Relaxed surfaces of Ti5CN4 (R-3m)

Miller indices refer to the conventional cell with roughly a = 3.0 Å, c = 36.9 Å. A slab's termination, or an adsorbate's site, needn't be the most stable one. Unless it was free, the lattice is the bulk crystal's, which may come from another functional.

A (1 0 -1 10) slab (4 C, 16 N and 20 Ti atoms), relaxed in RPBE:
40
Lattice="3.0359 0 0 0 15.1685 0 0 0 21.1874" pbc="T T F"
N 0 3.01 7.349
C 0 9.069 7.299
N 0 12.18 7.332
N 0 0 7.35
N 0 5.991 7.361
Ti 1.518 1.499 7.537
Ti 1.518 4.517 7.531
Ti 1.518 7.572 7.491
Ti 1.518 10.605 7.451
Ti 1.518 13.65 7.525
N 1.518 1.502 9.506
N 1.518 4.53 9.488
N 1.518 7.551 9.472
C 1.518 10.602 9.484
N 1.518 13.653 9.49
Ti 0 0.007 9.581
Ti 0 3.006 9.582
Ti 0 6.046 9.586
Ti 0 9.099 9.554
Ti 0 12.1 9.56
Ti 1.518 1.505 11.601
Ti 1.518 4.546 11.605
Ti 1.518 7.545 11.607
Ti 1.518 10.62 11.627
Ti 1.518 13.62 11.634
N 0 0.001 11.715
N 0 3.021 11.699
N 0 6.05 11.682
N 0 9.066 11.697
C 0 12.118 11.704
Ti 0 3.035 13.657
Ti 0 6.053 13.651
Ti 0 9.07 13.662
Ti 0 12.115 13.736
Ti 0 15.148 13.696
N 1.518 1.56 13.826
N 1.518 4.541 13.838
N 1.518 7.552 13.837
N 1.518 10.54 13.855
C 1.518 13.651 13.888

A (1 0 -1 10) slab with N added as an adsorbate (8 C, 33 N and 40 Ti atoms), relaxed in RPBE with the first 40 atoms held:
81
Lattice="6.0718 0 0 0 15.1685 0 0 0 21.1874" pbc="T T F"
C 0 9.069 6.049
C 3.036 9.069 6.049
N 0 0 6.1
N 3.036 0 6.1
N 0 3.01 6.099
N 3.036 3.01 6.099
N 0 5.991 6.111
N 3.036 5.991 6.111
N 0 12.18 6.082
N 3.036 12.18 6.082
Ti 1.518 7.572 6.241
Ti 4.554 7.572 6.241
Ti 1.518 10.605 6.201
Ti 4.554 10.605 6.201
Ti 1.518 1.499 6.287
Ti 4.554 1.499 6.287
Ti 1.518 4.517 6.281
Ti 4.554 4.517 6.281
Ti 1.518 13.65 6.275
Ti 4.554 13.65 6.275
N 1.518 4.53 8.238
N 4.554 4.53 8.238
N 1.518 7.551 8.222
N 4.554 7.551 8.222
C 1.518 10.602 8.234
C 4.554 10.602 8.234
N 1.518 13.653 8.24
N 4.554 13.653 8.24
Ti 0 0.007 8.331
Ti 3.036 0.007 8.331
N 1.518 1.502 8.256
N 4.554 1.502 8.256
Ti 0 3.006 8.332
Ti 3.036 3.006 8.332
Ti 0 6.046 8.336
Ti 3.036 6.046 8.336
Ti 0 9.099 8.304
Ti 3.036 9.099 8.304
Ti 0 12.1 8.31
Ti 3.036 12.1 8.31
Ti 4.554 4.552 10.349
Ti 4.554 7.542 10.35
Ti 1.518 1.489 10.386
Ti 4.554 1.483 10.38
N 3.041 3.027 10.442
N 6.067 3.027 10.442
Ti 1.518 4.552 10.352
N 0.002 6.049 10.429
N 3.034 6.049 10.429
Ti 1.518 7.542 10.352
N 0 9.062 10.437
N 3.036 9.062 10.437
Ti 1.518 10.622 10.376
Ti 4.554 10.615 10.37
Ti 4.554 13.637 10.407
Ti 1.518 13.659 10.396
N 3.04 0.002 10.482
N 6.068 0.002 10.482
C 0.004 12.12 10.455
C 3.032 12.12 10.455
Ti 0.012 3.063 12.398
Ti 3.024 3.063 12.398
Ti 3.039 6.056 12.397
Ti 6.068 6.056 12.397
Ti 0.006 9.044 12.403
Ti 3.03 9.044 12.403
N 1.518 1.661 12.487
Ti 3.067 12.038 12.48
Ti 6.04 12.038 12.48
N 4.554 1.537 12.587
N 1.518 4.556 12.58
N 4.554 4.552 12.582
N 1.518 7.55 12.583
N 4.554 7.548 12.583
N 1.518 10.511 12.585
N 4.554 10.533 12.617
Ti 3.065 15.163 12.565
Ti 6.043 15.163 12.565
C 4.554 13.628 12.653
C 1.518 13.536 12.897
N 1.518 14.539 13.783
